Relaxed structures from a DFT study of a neutral As atom on Si's site in H-covered Si(001)-2×1

They can include metastable forms and reference structures, such as a clean host or a free molecule. Learned potentials proposed many of the starting structures, and made any amorphous part.

A slab (AsH48Si223, net moment 0.6 μB), relaxed in r2SCAN+rVV10 with the first 64 atoms held:
272
Lattice="15.3748 0 0 0 15.3748 0 0 0 32.5" pbc="T T F"
H 1.133 1.922 6
H 2.711 1.922 6
H 4.977 1.922 6
H 6.554 1.922 6
H 8.82 1.922 6
H 10.398 1.922 6
H 12.664 1.922 6
H 14.242 1.922 6
H 1.133 5.766 6
H 2.711 5.766 6
H 4.977 5.766 6
H 6.554 5.766 6
H 8.82 5.766 6
H 10.398 5.766 6
H 12.664 5.766 6
H 14.242 5.766 6
H 1.133 9.609 6
H 2.711 9.609 6
H 4.977 9.609 6
H 6.554 9.609 6
H 8.82 9.609 6
H 10.398 9.609 6
H 12.664 9.609 6
H 14.242 9.609 6
H 1.133 13.453 6
H 2.711 13.453 6
H 4.977 13.453 6
H 6.554 13.453 6
H 8.82 13.453 6
H 10.398 13.453 6
H 12.664 13.453 6
H 14.242 13.453 6
Si 0 1.922 6.968
Si 3.844 1.922 6.968
Si 7.687 1.922 6.968
Si 11.531 1.922 6.968
Si 0 5.766 6.968
Si 3.844 5.766 6.968
Si 7.687 5.766 6.968
Si 11.531 5.766 6.968
Si 0 9.609 6.968
Si 3.844 9.609 6.968
Si 7.687 9.609 6.968
Si 11.531 9.609 6.968
Si 0 13.453 6.968
Si 3.844 13.453 6.968
Si 7.687 13.453 6.968
Si 11.531 13.453 6.968
Si 0 0 8.327
Si 3.844 0 8.327
Si 7.687 0 8.327
Si 11.531 0 8.327
Si 0 3.844 8.327
Si 3.844 3.844 8.327
Si 7.687 3.844 8.327
Si 11.531 3.844 8.327
Si 0 7.687 8.327
Si 3.844 7.687 8.327
Si 7.687 7.687 8.327
Si 11.531 7.687 8.327
Si 0 11.531 8.327
Si 3.844 11.531 8.327
Si 7.687 11.531 8.327
Si 11.531 11.531 8.327
Si 1.922 0.001 9.682
Si 5.765 0 9.687
Si 9.61 -0.001 9.681
Si 13.453 -0.001 9.687
Si 1.922 3.844 9.682
Si 5.766 3.843 9.686
Si 9.609 3.843 9.681
Si 13.453 3.843 9.687
Si 1.922 7.688 9.682
Si 5.766 7.689 9.687
Si 9.609 7.688 9.68
Si 13.453 7.687 9.687
Si 1.922 11.531 9.682
Si 5.765 11.532 9.687
Si 9.609 11.532 9.681
Si 13.453 11.531 9.688
Si 1.923 1.924 11.039
Si 5.765 1.922 11.047
Si 9.611 1.921 11.036
Si 13.454 1.921 11.048
Si 1.921 5.766 11.038
Si 5.765 5.766 11.046
Si 9.61 5.766 11.035
Si 13.453 5.766 11.049
Si 1.921 9.609 11.039
Si 5.764 9.61 11.048
Si 9.609 9.61 11.036
Si 13.452 9.608 11.049
Si 1.921 13.453 11.038
Si 5.765 13.454 11.049
Si 9.609 13.453 11.038
Si 13.453 13.453 11.049
Si 0.007 1.922 12.403
Si 3.839 1.922 12.403
Si 7.695 1.918 12.399
Si 11.526 1.919 12.401
Si 0.006 5.766 12.404
Si 3.838 5.766 12.402
Si 7.694 5.766 12.398
Si 11.523 5.765 12.402
Si 0.006 9.611 12.403
Si 3.837 9.611 12.404
Si 7.692 9.615 12.399
Si 11.522 9.61 12.402
Si 0.006 13.454 12.402
Si 3.836 13.454 12.402
Si 7.693 13.454 12.401
Si 11.524 13.452 12.401
Si 0.01 0.001 13.762
Si 3.831 0 13.762
Si 7.697 0 13.762
Si 0.011 3.844 13.762
Si 3.831 3.848 13.763
Si 7.698 3.843 13.753
Si 11.526 3.844 13.759
Si 0.009 7.689 13.762
Si 3.828 7.685 13.762
Si 7.696 7.69 13.754
Si 11.523 7.685 13.762
Si 0.009 11.532 13.762
Si 3.829 11.534 13.762
Si 7.696 11.533 13.762
Si 11.52 11.532 13.762
Si 11.522 15.373 13.761
Si 1.92 0 15.144
Si 13.453 -0.001 15.1
Si 1.921 3.844 15.146
Si 5.772 3.832 15.095
Si 9.607 3.825 15.132
Si 13.454 3.842 15.101
Si 1.92 7.691 15.146
Si 5.769 7.705 15.093
Si 9.603 7.704 15.136
Si 13.452 7.69 15.102
Si 1.919 11.534 15.145
Si 5.763 11.536 15.097
Si 9.608 11.535 15.141
Si 13.452 11.533 15.099
Si 5.764 15.373 15.098
Si 9.61 15.371 15.14
Si 5.707 5.77 16.415
Si 13.453 5.767 16.446
Si 1.918 1.923 16.514
Si 5.757 1.916 16.451
Si 9.613 1.916 16.512
Si 13.454 1.92 16.45
Si 1.918 5.767 16.51
Si 9.67 5.761 16.465
Si 1.916 9.613 16.514
Si 5.757 9.617 16.45
Si 9.612 9.617 16.513
Si 13.453 9.612 16.45
Si 1.919 13.454 16.514
Si 5.761 13.456 16.452
Si 9.609 13.452 16.514
Si 13.452 13.454 16.451
Si 3.871 1.921 17.843
Si 7.653 1.912 17.827
Si 11.567 1.92 17.842
Si 15.34 1.921 17.844
As 7.654 5.767 17.842
Si 15.339 5.766 17.848
Si 3.87 9.616 17.843
Si 7.65 9.621 17.828
Si 11.566 9.615 17.842
Si 15.338 9.611 17.845
Si 3.874 13.456 17.842
Si 7.652 13.453 17.837
Si 11.564 13.455 17.841
Si 15.339 13.454 17.843
Si 3.863 5.771 17.859
Si 11.576 5.767 17.856
Si 3.888 0.002 19.203
Si 7.636 0 19.206
Si 11.58 0 19.203
Si 15.324 0 19.203
Si 3.883 3.842 19.203
Si 7.641 3.789 19.242
Si 11.586 3.84 19.204
Si 15.325 3.843 19.203
Si 3.882 7.697 19.206
Si 7.634 7.745 19.245
Si 11.585 7.695 19.203
Si 15.322 7.689 19.203
Si 3.886 11.537 19.204
Si 7.635 11.533 19.207
Si 11.579 11.536 19.203
Si 15.323 11.533 19.203
Si 1.918 0.003 20.464
Si 9.608 0.001 20.459
Si 1.916 3.846 20.466
Si 9.625 3.851 20.469
Si 1.913 7.692 20.468
Si 9.621 7.683 20.468
Si 1.917 11.535 20.463
Si 9.608 11.533 20.459
Si 5.761 0.003 20.658
Si 13.452 0.001 20.66
Si 13.456 3.844 20.663
Si 5.748 3.854 20.665
Si 5.745 7.687 20.67
Si 13.454 7.689 20.663
Si 5.76 11.534 20.658
Si 13.451 11.534 20.66
Si 1.918 1.924 21.787
Si 9.602 1.92 21.784
Si 1.917 5.769 21.788
Si 9.606 5.767 21.795
Si 1.915 9.615 21.788
Si 9.602 9.614 21.783
Si 1.918 13.456 21.786
Si 9.605 13.455 21.784
Si 5.763 1.923 22.056
Si 13.452 1.922 22.058
Si 5.758 5.769 22.067
Si 13.451 5.767 22.059
Si 5.761 9.617 22.06
Si 13.451 9.613 22.057
Si 5.761 13.456 22.056
Si 13.451 13.455 22.058
Si 0.111 1.926 23.29
Si 3.727 1.926 23.288
Si 7.796 1.927 23.287
Si 11.415 1.924 23.284
Si 0.109 5.77 23.293
Si 3.722 5.769 23.294
Si 7.795 5.769 23.293
Si 11.419 5.766 23.292
Si 0.108 9.615 23.292
Si 3.724 9.612 23.29
Si 7.796 9.611 23.287
Si 11.415 9.608 23.284
Si 0.109 13.458 23.29
Si 3.727 13.455 23.287
Si 7.795 13.456 23.285
Si 11.415 13.454 23.285
Si 0.719 0.004 24.509
Si 3.124 0.002 24.508
Si 8.401 0.003 24.505
Si 10.806 0.001 24.504
Si 0.716 3.847 24.511
Si 3.121 3.845 24.513
Si 8.403 3.846 24.511
Si 10.808 3.842 24.509
Si 0.714 7.693 24.511
Si 3.119 7.692 24.512
Si 8.403 7.692 24.51
Si 10.808 7.689 24.509
Si 0.716 11.537 24.512
Si 3.12 11.535 24.51
Si 8.402 11.535 24.506
Si 10.807 11.531 24.503
H 0.184 0.007 25.903
H 3.665 0.003 25.9
H 7.862 0.007 25.897
H 11.345 0.005 25.897
H 0.178 3.847 25.904
H 3.662 3.845 25.904
H 7.862 3.847 25.902
H 11.347 3.839 25.901
H 0.177 7.692 25.905
H 3.659 7.691 25.904
H 7.863 7.692 25.902
H 11.347 7.69 25.901
H 0.178 11.538 25.905
H 3.662 11.532 25.902
H 7.863 11.531 25.898
H 11.347 11.524 25.895

A slab (AsH48Si223, net moment 0.7 μB), relaxed in r2SCAN+rVV10 with the first 64 atoms held:
272
Lattice="15.3748 0 0 0 15.3748 0 0 0 32.5" pbc="T T F"
H 1.133 1.922 6
H 2.711 1.922 6
H 4.977 1.922 6
H 6.554 1.922 6
H 8.82 1.922 6
H 10.398 1.922 6
H 12.664 1.922 6
H 14.242 1.922 6
H 1.133 5.766 6
H 2.711 5.766 6
H 4.977 5.766 6
H 6.554 5.766 6
H 8.82 5.766 6
H 10.398 5.766 6
H 12.664 5.766 6
H 14.242 5.766 6
H 1.133 9.609 6
H 2.711 9.609 6
H 4.977 9.609 6
H 6.554 9.609 6
H 8.82 9.609 6
H 10.398 9.609 6
H 12.664 9.609 6
H 14.242 9.609 6
H 1.133 13.453 6
H 2.711 13.453 6
H 4.977 13.453 6
H 6.554 13.453 6
H 8.82 13.453 6
H 10.398 13.453 6
H 12.664 13.453 6
H 14.242 13.453 6
Si 0 1.922 6.968
Si 3.844 1.922 6.968
Si 7.687 1.922 6.968
Si 11.531 1.922 6.968
Si 0 5.766 6.968
Si 3.844 5.766 6.968
Si 7.687 5.766 6.968
Si 11.531 5.766 6.968
Si 0 9.609 6.968
Si 3.844 9.609 6.968
Si 7.687 9.609 6.968
Si 11.531 9.609 6.968
Si 0 13.453 6.968
Si 3.844 13.453 6.968
Si 7.687 13.453 6.968
Si 11.531 13.453 6.968
Si 0 0 8.327
Si 3.844 0 8.327
Si 7.687 0 8.327
Si 11.531 0 8.327
Si 0 3.844 8.327
Si 3.844 3.844 8.327
Si 7.687 3.844 8.327
Si 11.531 3.844 8.327
Si 0 7.687 8.327
Si 3.844 7.687 8.327
Si 7.687 7.687 8.327
Si 11.531 7.687 8.327
Si 0 11.531 8.327
Si 3.844 11.531 8.327
Si 7.687 11.531 8.327
Si 11.531 11.531 8.327
Si 1.922 0 9.681
Si 5.766 0.001 9.687
Si 9.609 -0.001 9.681
Si 13.453 0 9.687
Si 1.922 3.843 9.681
Si 5.768 3.841 9.689
Si 9.607 3.838 9.681
Si 13.454 3.841 9.687
Si 1.922 7.688 9.682
Si 5.765 7.689 9.684
Si 9.61 7.686 9.678
Si 13.453 7.687 9.689
Si 1.921 11.534 9.681
Si 5.767 11.537 9.686
Si 9.607 11.534 9.683
Si 13.453 11.532 9.688
Si 1.921 1.921 11.038
Si 9.612 1.92 11.041
Si 1.919 5.765 11.037
Si 5.751 5.771 11.047
Si 9.627 5.768 11.033
Si 13.457 5.763 11.048
Si 1.917 9.611 11.036
Si 5.747 9.608 11.043
Si 9.623 9.604 11.036
Si 13.456 9.609 11.048
Si 1.921 13.454 11.039
Si 9.611 13.454 11.042
Si 13.454 13.453 11.05
Si 5.764 1.921 11.053
Si 13.454 1.92 11.05
Si 5.764 13.455 11.052
Si 0.007 1.921 12.404
Si 3.836 1.92 12.404
Si 7.694 1.921 12.401
Si 11.528 1.918 12.405
Si 7.698 5.709 12.366
Si 0.009 5.764 12.405
Si 3.829 5.76 12.406
Si 11.532 5.759 12.405
Si 0.005 9.611 12.405
Si 3.83 9.616 12.404
Si 11.532 9.614 12.406
Si 7.688 9.667 12.365
Si 0.007 13.454 12.404
Si 3.834 13.456 12.405
Si 7.695 13.454 12.401
Si 11.526 13.454 12.404
Si 0.011 0 13.764
Si 3.832 0 13.766
Si 7.699 0 13.77
Si 11.523 -0.001 13.766
Si 0.012 3.842 13.763
Si 3.83 3.839 13.765
Si 7.7 3.833 13.781
Si 11.525 3.839 13.766
Si 0.012 7.687 13.759
Si 3.823 7.689 13.75
As 7.699 7.688 13.765
Si 11.532 7.685 13.751
Si 0.011 11.533 13.763
Si 3.829 11.536 13.765
Si 7.697 11.543 13.781
Si 11.524 11.534 13.765
Si 1.922 0 15.147
Si 5.764 0.002 15.102
Si 13.455 0 15.103
Si 1.92 3.842 15.148
Si 5.761 3.836 15.103
Si 13.457 3.841 15.103
Si 5.709 7.693 15.146
Si 13.455 7.688 15.107
Si 1.919 11.534 15.148
Si 5.76 11.539 15.105
Si 9.615 11.538 15.149
Si 13.456 11.532 15.103
Si 9.612 15.372 15.148
Si 9.616 3.837 15.151
Si 1.922 7.686 15.152
Si 9.671 7.68 15.193
Si 1.923 1.92 16.518
Si 5.767 1.919 16.457
Si 9.612 1.916 16.522
Si 13.455 1.92 16.454
Si 9.608 5.746 16.529
Si 1.923 5.763 16.516
Si 5.774 5.751 16.46
Si 13.456 5.763 16.452
Si 1.922 9.611 16.516
Si 5.77 9.628 16.464
Si 9.604 9.622 16.525
Si 13.454 9.611 16.452
Si 1.922 13.455 16.517
Si 5.765 13.458 16.458
Si 9.61 13.455 16.521
Si 13.454 13.453 16.454
Si 3.878 1.922 17.846
Si 7.655 1.92 17.847
Si 11.569 1.92 17.846
Si 15.342 1.92 17.846
Si 3.877 5.77 17.844
Si 11.572 5.767 17.847
Si 15.343 5.764 17.845
Si 3.874 9.608 17.847
Si 11.569 9.606 17.844
Si 15.342 9.608 17.845
Si 3.876 13.456 17.846
Si 7.654 13.452 17.847
Si 11.567 13.453 17.846
Si 15.342 13.452 17.846
Si 7.656 5.762 17.855
Si 7.654 9.61 17.854
Si 3.893 0.001 19.207
Si 7.64 -0.001 19.208
Si 11.582 0 19.206
Si 15.327 -0.001 19.206
Si 3.897 3.844 19.205
Si 7.642 3.838 19.211
Si 11.583 3.842 19.206
Si 15.328 3.842 19.204
Si 3.896 7.688 19.206
Si 7.64 7.686 19.211
Si 11.58 7.687 19.206
Si 15.328 7.686 19.204
Si 3.894 11.534 19.206
Si 7.638 11.534 19.21
Si 11.579 11.532 19.205
Si 15.327 11.53 19.204
Si 1.922 0 20.464
Si 9.611 -0.001 20.465
Si 1.924 3.845 20.462
Si 9.614 3.842 20.466
Si 1.923 7.687 20.463
Si 9.611 7.687 20.467
Si 1.922 11.531 20.464
Si 9.61 11.531 20.466
Si 5.767 0 20.664
Si 13.455 -0.001 20.662
Si 5.767 3.843 20.665
Si 13.456 3.842 20.662
Si 5.766 7.687 20.666
Si 13.455 7.687 20.662
Si 5.765 11.531 20.665
Si 13.454 11.529 20.661
Si 1.924 1.923 21.785
Si 9.613 1.92 21.787
Si 1.924 5.765 21.785
Si 9.611 5.764 21.787
Si 1.924 9.609 21.785
Si 9.61 9.609 21.787
Si 1.923 13.453 21.785
Si 9.611 13.453 21.787
Si 5.767 1.921 22.061
Si 13.455 1.921 22.059
Si 5.768 5.764 22.062
Si 13.454 5.765 22.058
Si 5.767 9.609 22.061
Si 13.454 9.608 22.059
Si 5.766 13.453 22.06
Si 13.455 13.451 22.058
Si 0.115 1.923 23.287
Si 3.732 1.921 23.289
Si 7.803 1.921 23.289
Si 11.422 1.92 23.289
Si 0.115 5.766 23.287
Si 3.732 5.764 23.289
Si 7.803 5.765 23.29
Si 11.421 5.764 23.289
Si 0.115 9.609 23.287
Si 3.732 9.608 23.289
Si 7.802 9.609 23.29
Si 11.42 9.608 23.288
Si 0.114 13.452 23.288
Si 3.731 13.452 23.289
Si 7.802 13.453 23.289
Si 11.421 13.451 23.288
Si 0.72 0 24.508
Si 3.125 -0.001 24.509
Si 8.41 0 24.51
Si 0.72 3.844 24.508
Si 3.125 3.843 24.509
Si 8.41 3.843 24.51
Si 10.815 3.842 24.509
Si 0.72 7.687 24.508
Si 3.126 7.686 24.509
Si 8.409 7.687 24.51
Si 10.814 7.686 24.509
Si 0.72 11.531 24.508
Si 3.126 11.53 24.509
Si 8.408 11.532 24.51
Si 10.814 11.53 24.509
Si 10.815 15.372 24.509
H 0.18 0.001 25.9
H 3.663 -0.001 25.901
H 7.871 0 25.903
H 0.181 3.846 25.901
H 3.664 3.843 25.902
H 7.871 3.843 25.903
H 11.354 3.843 25.902
H 0.181 7.688 25.9
H 3.664 7.686 25.902
H 7.87 7.687 25.903
H 11.353 7.686 25.901
H 0.181 11.53 25.901
H 3.664 11.529 25.902
H 7.87 11.532 25.903
H 11.353 11.528 25.901
H 11.354 15.371 25.902

A slab (AsH47Si223), relaxed in r2SCAN+rVV10 with the first 64 atoms held:
271
Lattice="15.3748 0 0 0 15.3748 0 0 0 32.5" pbc="T T F"
H 1.133 1.922 6
H 2.711 1.922 6
H 4.977 1.922 6
H 6.554 1.922 6
H 8.82 1.922 6
H 10.398 1.922 6
H 12.664 1.922 6
H 14.242 1.922 6
H 1.133 5.766 6
H 2.711 5.766 6
H 4.977 5.766 6
H 6.554 5.766 6
H 8.82 5.766 6
H 10.398 5.766 6
H 12.664 5.766 6
H 14.242 5.766 6
H 1.133 9.609 6
H 2.711 9.609 6
H 4.977 9.609 6
H 6.554 9.609 6
H 8.82 9.609 6
H 10.398 9.609 6
H 12.664 9.609 6
H 14.242 9.609 6
H 1.133 13.453 6
H 2.711 13.453 6
H 4.977 13.453 6
H 6.554 13.453 6
H 8.82 13.453 6
H 10.398 13.453 6
H 12.664 13.453 6
H 14.242 13.453 6
Si 0 1.922 6.968
Si 3.844 1.922 6.968
Si 7.687 1.922 6.968
Si 11.531 1.922 6.968
Si 0 5.766 6.968
Si 3.844 5.766 6.968
Si 7.687 5.766 6.968
Si 11.531 5.766 6.968
Si 0 9.609 6.968
Si 3.844 9.609 6.968
Si 7.687 9.609 6.968
Si 11.531 9.609 6.968
Si 0 13.453 6.968
Si 3.844 13.453 6.968
Si 7.687 13.453 6.968
Si 11.531 13.453 6.968
Si 0 0 8.327
Si 3.844 0 8.327
Si 7.687 0 8.327
Si 11.531 0 8.327
Si 0 3.844 8.327
Si 3.844 3.844 8.327
Si 7.687 3.844 8.327
Si 11.531 3.844 8.327
Si 0 7.687 8.327
Si 3.844 7.687 8.327
Si 7.687 7.687 8.327
Si 11.531 7.687 8.327
Si 0 11.531 8.327
Si 3.844 11.531 8.327
Si 7.687 11.531 8.327
Si 11.531 11.531 8.327
Si 1.922 0 9.681
Si 5.765 0 9.687
Si 9.609 0 9.681
Si 13.453 0 9.687
Si 1.922 3.844 9.681
Si 5.765 3.844 9.688
Si 9.609 3.844 9.681
Si 13.453 3.843 9.688
Si 1.922 7.687 9.681
Si 5.765 7.687 9.688
Si 9.609 7.687 9.681
Si 13.453 7.687 9.688
Si 1.922 11.531 9.681
Si 5.765 11.531 9.688
Si 9.609 11.531 9.681
Si 13.453 11.531 9.688
Si 1.922 1.922 11.036
Si 5.765 1.922 11.049
Si 9.609 1.922 11.037
Si 13.453 1.921 11.049
Si 1.922 5.765 11.036
Si 5.765 5.766 11.049
Si 9.609 5.766 11.037
Si 13.453 5.765 11.049
Si 1.922 9.609 11.036
Si 5.765 9.609 11.049
Si 9.609 9.609 11.037
Si 13.453 9.609 11.049
Si 1.922 13.453 11.036
Si 5.765 13.453 11.049
Si 9.609 13.453 11.037
Si 13.453 13.453 11.049
Si 0.008 1.921 12.401
Si 3.836 1.922 12.401
Si 7.694 1.921 12.401
Si 11.524 1.922 12.401
Si 0.008 5.765 12.401
Si 3.836 5.766 12.401
Si 7.694 5.765 12.401
Si 11.524 5.766 12.401
Si 0.007 9.609 12.401
Si 3.836 9.61 12.401
Si 7.694 9.609 12.401
Si 11.524 9.61 12.401
Si 0.008 13.453 12.401
Si 3.836 13.454 12.401
Si 7.694 13.453 12.401
Si 11.524 13.454 12.401
Si 0.013 0 13.762
Si 3.831 0 13.761
Si 7.698 0 13.761
Si 11.521 0 13.761
Si 0.012 3.842 13.76
Si 3.832 3.844 13.76
Si 7.698 3.843 13.76
Si 11.52 3.843 13.76
Si 0.012 7.687 13.76
Si 3.832 7.688 13.76
Si 7.698 7.687 13.76
Si 11.521 7.688 13.76
Si 0.012 11.532 13.76
Si 3.832 11.532 13.76
Si 7.698 11.531 13.76
Si 11.52 11.532 13.76
Si 1.923 0 15.147
Si 5.764 0 15.096
Si 9.609 0 15.143
Si 13.455 0 15.096
Si 1.921 3.843 15.143
Si 5.765 3.843 15.096
Si 9.609 3.843 15.142
Si 13.454 3.842 15.095
Si 1.922 7.687 15.143
Si 5.765 7.688 15.096
Si 9.609 7.687 15.142
Si 13.454 7.687 15.095
Si 1.921 11.532 15.143
Si 5.765 11.532 15.096
Si 9.609 11.532 15.142
Si 13.454 11.532 15.095
Si 5.764 1.922 16.446
Si 13.455 1.921 16.446
Si 5.764 5.765 16.445
Si 13.455 5.764 16.444
Si 5.764 9.61 16.445
Si 13.455 9.61 16.444
Si 5.764 13.454 16.446
Si 13.454 13.454 16.446
Si 1.923 1.924 16.516
Si 9.609 1.922 16.512
Si 1.921 5.765 16.511
Si 9.609 5.765 16.509
Si 1.921 9.61 16.511
Si 9.609 9.61 16.509
Si 1.923 13.451 16.516
Si 9.609 13.453 16.512
Si 3.88 1.925 17.843
Si 7.651 1.921 17.837
Si 11.567 1.919 17.837
Si 15.34 1.923 17.841
Si 3.877 5.765 17.837
Si 7.652 5.764 17.834
Si 11.567 5.763 17.833
Si 15.34 5.765 17.838
Si 3.877 9.61 17.837
Si 7.652 9.611 17.834
Si 11.567 9.612 17.833
Si 15.34 9.61 17.839
Si 3.88 13.45 17.843
Si 7.651 13.454 17.836
Si 11.567 13.455 17.837
Si 15.34 13.452 17.841
Si 3.892 0 19.199
Si 7.637 0 19.198
Si 11.578 0 19.199
Si 15.324 0 19.2
Si 3.896 3.848 19.204
Si 7.636 3.843 19.194
Si 11.583 3.842 19.194
Si 15.325 3.846 19.201
Si 3.89 7.687 19.194
Si 7.636 7.688 19.19
Si 11.586 7.687 19.186
Si 15.326 7.687 19.198
Si 3.896 11.527 19.204
Si 7.636 11.532 19.194
Si 11.583 11.533 19.194
Si 15.325 11.529 19.201
Si 9.609 3.836 20.444
Si 9.614 7.687 20.434
Si 9.609 11.539 20.444
Si 1.921 0 20.456
Si 9.607 0 20.457
Si 1.922 3.845 20.458
Si 1.922 7.687 20.456
Si 1.922 11.529 20.458
Si 5.762 7.687 20.647
Si 5.765 0 20.655
Si 13.45 0 20.657
Si 13.45 3.846 20.658
Si 5.772 3.85 20.663
Si 13.451 7.687 20.652
Si 5.772 11.525 20.663
Si 13.45 11.529 20.658
Si 9.614 5.766 21.749
Si 9.614 9.609 21.749
Si 1.92 1.922 21.778
Si 9.606 1.923 21.777
Si 1.922 5.767 21.78
Si 1.922 9.608 21.779
Si 1.92 13.453 21.777
Si 9.606 13.452 21.777
Si 5.765 1.923 22.052
Si 13.449 1.923 22.054
Si 5.773 5.781 22.06
Si 13.446 5.771 22.054
Si 5.773 9.594 22.06
Si 13.446 9.603 22.054
Si 5.765 13.452 22.052
Si 13.449 13.452 22.054
Si 0.112 1.922 23.28
Si 3.729 1.922 23.28
Si 7.797 1.932 23.28
Si 11.413 1.924 23.282
Si 0.11 5.767 23.281
Si 3.732 5.769 23.284
Si 7.831 5.812 23.259
Si 11.398 5.765 23.27
Si 0.11 9.607 23.281
Si 3.732 9.606 23.284
Si 7.831 9.563 23.259
Si 11.398 9.61 23.27
Si 7.797 13.443 23.281
Si 0.112 13.452 23.28
Si 3.729 13.452 23.28
Si 11.413 13.451 23.282
Si 0.718 0 24.5
Si 3.123 0 24.5
Si 8.402 0 24.499
Si 10.807 0 24.499
Si 0.719 3.845 24.5
Si 3.125 3.845 24.5
Si 10.799 3.847 24.497
Si 8.394 3.873 24.49
Si 0.716 7.687 24.504
Si 3.12 7.687 24.507
Si 10.732 7.688 24.46
Si 0.719 11.53 24.5
Si 3.125 11.53 24.5
Si 8.394 11.502 24.491
Si 10.799 11.527 24.498
As 8.29 7.687 24.706
H 0.18 0 25.893
H 3.661 0 25.892
H 7.865 0 25.892
H 11.344 0 25.892
H 0.182 3.844 25.893
H 3.662 3.843 25.894
H 7.851 3.879 25.881
H 11.341 3.858 25.888
H 0.174 7.687 25.895
H 3.658 7.688 25.899
H 11.244 7.688 25.862
H 0.182 11.53 25.893
H 3.661 11.532 25.893
H 7.851 11.495 25.881
H 11.342 11.516 25.889
